Relaxed crystal structures

La4Cu3FeO12 (R-3), relaxed in r2SCAN+U:
{"group": "R-3", "cell": {"a": 5.525, "c": 26.481}, "sites": [["La", "6c", 0, 0, 0.1267], ["La", "6c", 0, 0, 0.3767], ["Fe", "3a", 0, 0, 0], ["Cu", "6c", 0, 0, 0.2503], ["Cu", "3b", 0, 0, 0.5], ["O", "18f", 0.4408, -0.0009, 0.125], ["O", "18f", 0.5585, 0.0017, 0.3749]]}

Ac2CuFeO6 (I4/m), relaxed in r2SCAN+U:
{"group": "I4/m", "cell": {"a": 5.572, "c": 7.934}, "sites": [["Ac", "4d", 0, 0.5, 0.25], ["Fe", "2a", 0, 0, 0], ["Cu", "2b", 0, 0, 0.5], ["O", "4e", 0, 0, 0.2481], ["O", "8h", 0.273, 0.2236, 0]]}
